Relaxed surfaces of Cu6SnWS8 (P-4m2)

Miller indices refer to the conventional cell with roughly a = 7.6 Å, c = 5.3 Å. A slab's termination, or an adsorbate's site, needn't be the most stable one. Unless it was free, the lattice is the bulk crystal's, which may come from another functional.

A (110) slab (12 Cu, 16 S, 2 Sn and 2 W atoms), relaxed in r2SCAN with the first 12 atoms held:
32
Lattice="5.236 0 0 0 10.7017 0 0 0 25.4522" pbc="T T F"
S 1.335 4.049 11.347
S 3.901 6.652 11.347
S 3.993 1.419 11.464
S 1.243 9.283 11.464
Cu 0 0 12.731
Cu 2.583 2.675 12.721
Cu 0 5.351 12.71
Cu 2.653 8.026 12.721
S 3.993 3.932 13.978
S 1.243 6.769 13.978
S 1.335 1.302 14.095
S 3.901 9.4 14.095
S 1.144 1.231 8.505
S 4.092 9.471 8.505
S 4.047 4.224 8.722
S 1.189 6.478 8.722
Cu 2.355 2.938 8.866
Cu 2.881 7.764 8.866
Sn 2.618 0 9.99
Cu 0.041 2.619 9.979
W 2.618 5.351 10.028
Cu 5.195 8.083 9.979
W 2.618 0 15.425
Cu 0.005 2.818 15.508
Sn 2.618 5.351 15.469
Cu 5.231 7.883 15.508
Cu 0 0 15.557
S 3.842 1.323 16.713
S 1.394 9.378 16.713
S 1.443 3.804 16.945
S 3.793 6.898 16.945
Cu 0 5.351 17.091

A (110) slab (12 Cu, 16 S, 2 Sn and 2 W atoms), relaxed in r2SCAN with the first 12 atoms held:
32
Lattice="5.236 0 0 0 10.7017 0 0 0 25.3247" pbc="T T F"
W 2.618 0 11.302
Cu 0 2.665 11.302
Sn 2.618 5.351 11.302
Cu 0 8.037 11.302
S 3.901 1.302 12.604
S 1.335 9.4 12.604
S 1.243 3.932 12.721
S 3.993 6.769 12.721
Cu 0 0 13.967
Cu 2.653 2.675 13.978
Cu 0 5.351 13.988
Cu 2.583 8.026 13.978
S 3.395 0.727 7.156
S 1.841 9.975 7.156
Cu 0 0 8.354
Cu 3.042 1.955 8.913
Cu 2.194 8.747 8.913
Cu 0 5.351 9.391
S 3.871 3.799 9.801
S 1.365 6.903 9.801
S 1.23 1.218 10.034
S 4.006 9.484 10.034
S 1.304 1.317 15.264
S 3.888 4.033 15.335
S 1.348 6.669 15.335
S 3.932 9.385 15.264
Cu 0.515 3.151 16.205
Cu 4.721 7.551 16.205
W 2.618 5.351 16.673
Sn 2.618 0 16.907
S 1.406 4.095 17.986
S 3.83 6.607 17.986

A (001) slab (12 Cu, 16 S, 2 Sn and 2 W atoms), relaxed in r2SCAN:
32
Lattice="7.5672 0 0 0 7.5672 0 0 0 25.212" pbc="T T F"
S 3.585 1.883 8.487
S 3.982 5.684 8.487
S 0.195 1.815 8.702
S 7.372 5.753 8.702
Cu 5.654 1.495 8.839
Cu 1.913 6.073 8.839
Cu 3.784 0 9.832
Cu 0 3.784 9.942
W 0 0 10.006
Sn 3.784 3.784 9.965
S 1.88 0.045 11.269
S 5.687 7.523 11.269
S 1.78 3.815 11.372
S 5.787 3.752 11.372
Cu 5.644 1.841 12.586
Cu 1.841 1.923 12.626
Cu 5.726 5.644 12.626
Cu 1.923 5.726 12.586
S 3.752 1.78 13.84
S 3.815 5.787 13.84
S 7.523 1.88 13.943
S 0.045 5.687 13.943
W 0 0 15.206
Sn 3.784 3.784 15.247
Cu 3.784 0 15.27
Cu 0 3.784 15.38
Cu 1.495 1.913 16.373
Cu 6.073 5.654 16.373
S 5.753 0.195 16.51
S 1.815 7.372 16.51
S 5.684 3.585 16.725
S 1.883 3.982 16.725

A (201) slab (24 Cu, 32 S, 4 Sn and 4 W atoms), relaxed in r2SCAN with the first 17 atoms held:
64
Lattice="7.5672 0 0 0 12.92 0 0 0 27.0039" pbc="T T F"
Cu 0 4.178 11.278
S 1.777 7.279 13.519
S 5.79 7.279 13.519
S 0 10.571 13.5
S 3.784 10.683 13.503
S 1.841 0.894 13.573
S 5.726 0.894 13.573
S 0 4.051 13.583
S 3.784 4.089 13.689
W 0 1.934 14.324
Cu 3.784 1.905 14.303
Cu 1.884 5.159 14.33
Cu 5.683 5.159 14.33
Cu 0 8.422 14.345
Sn 3.784 8.394 14.324
Cu 1.884 11.628 14.318
Cu 5.683 11.628 14.318
S 3.784 2.127 7.113
S 1.818 11.679 7.231
S 5.75 11.679 7.231
S 1.818 5.311 7.442
S 5.749 5.311 7.442
S 0 8.417 7.567
S 3.784 8.516 7.585
Cu 3.784 6.382 8.103
Cu 1.96 9.607 8.093
Cu 5.607 9.607 8.093
Sn 3.784 12.818 8.091
W 0 6.318 8.227
Cu 2.414 3.341 8.342
Cu 5.153 3.341 8.342
Cu 0 12.03 8.436
S 3.784 6.483 10.396
S 1.786 3.034 10.465
S 5.782 3.034 10.465
S 0 6.31 10.49
S 1.841 9.57 10.508
S 5.726 9.57 10.508
S 0 12.725 10.565
S 3.784 12.757 10.572
Cu 1.918 0.906 11.244
Cu 5.649 0.906 11.244
Cu 3.784 10.59 11.235
Sn 3.784 4.19 11.251
Cu 1.9 7.39 11.256
Cu 5.667 7.39 11.256
W 0 10.586 11.258
Cu 1.902 2.943 16.549
Cu 5.666 2.943 16.549
S 0 1.856 16.596
S 3.784 1.858 16.615
S 1.926 11.597 16.611
S 5.641 11.597 16.611
S 1.829 5.144 16.686
S 5.738 5.144 16.686
S 0 8.372 16.668
Cu 0 12.576 16.743
Cu 3.784 6.109 16.844
S 3.784 8.297 16.806
Cu 1.913 9.442 16.833
Cu 5.654 9.442 16.833
W 0 6.244 17.428
Sn 3.784 12.633 18.026
S 0 6.289 19.547

A (101) slab (18 Cu, 24 S, 3 Sn and 3 W atoms), relaxed in r2SCAN with the first 20 atoms held:
48
Lattice="7.5672 0 0 0 9.2021 0 0 0 27.6573" pbc="T T F"
Cu 1.884 1.43 11.676
Cu 5.683 1.43 11.676
S 1.841 3.739 11.702
S 5.726 3.739 11.702
Cu 3.784 4.449 12.728
W 0 4.469 12.756
S 0 6.712 12.764
S 3.784 6.713 12.876
S 1.777 0.575 13.778
S 5.79 0.575 13.778
Cu 1.884 7.508 13.837
Cu 5.683 7.508 13.837
Cu 0 1.378 14.938
Sn 3.784 1.358 14.909
S 0 3.685 14.858
S 3.784 3.79 14.899
Cu 1.884 4.409 15.982
Cu 5.683 4.409 15.982
S 1.841 6.718 16.008
S 5.726 6.718 16.008
S 5.82 0.925 7.119
S 1.85 0.842 7.508
W 0.022 1.489 8.441
Cu 3.931 1.469 8.375
Cu 5.984 8.404 8.359
S 0.069 3.696 8.547
S 3.782 3.664 8.536
Cu 5.635 4.361 9.409
S 1.783 6.77 9.374
Cu 2.046 4.541 9.488
S 5.715 6.653 9.558
Cu 0.013 7.55 10.547
S 0 0.664 10.575
S 3.787 0.815 10.577
Sn 3.675 7.559 10.591
W 7.557 7.49 17.046
S 7.544 0.536 17.079
S 3.794 0.374 17.166
Cu 3.815 7.241 17.242
Cu 1.923 1.471 17.586
Cu 5.623 1.539 17.597
S 1.891 3.581 18.125
S 5.776 3.636 18.123
Cu 0.086 4.774 18.525
Cu 1.879 6.677 18.816
S 7.326 6.886 19.195
S 3.932 6.66 19.432
Sn 3.859 4.162 19.773
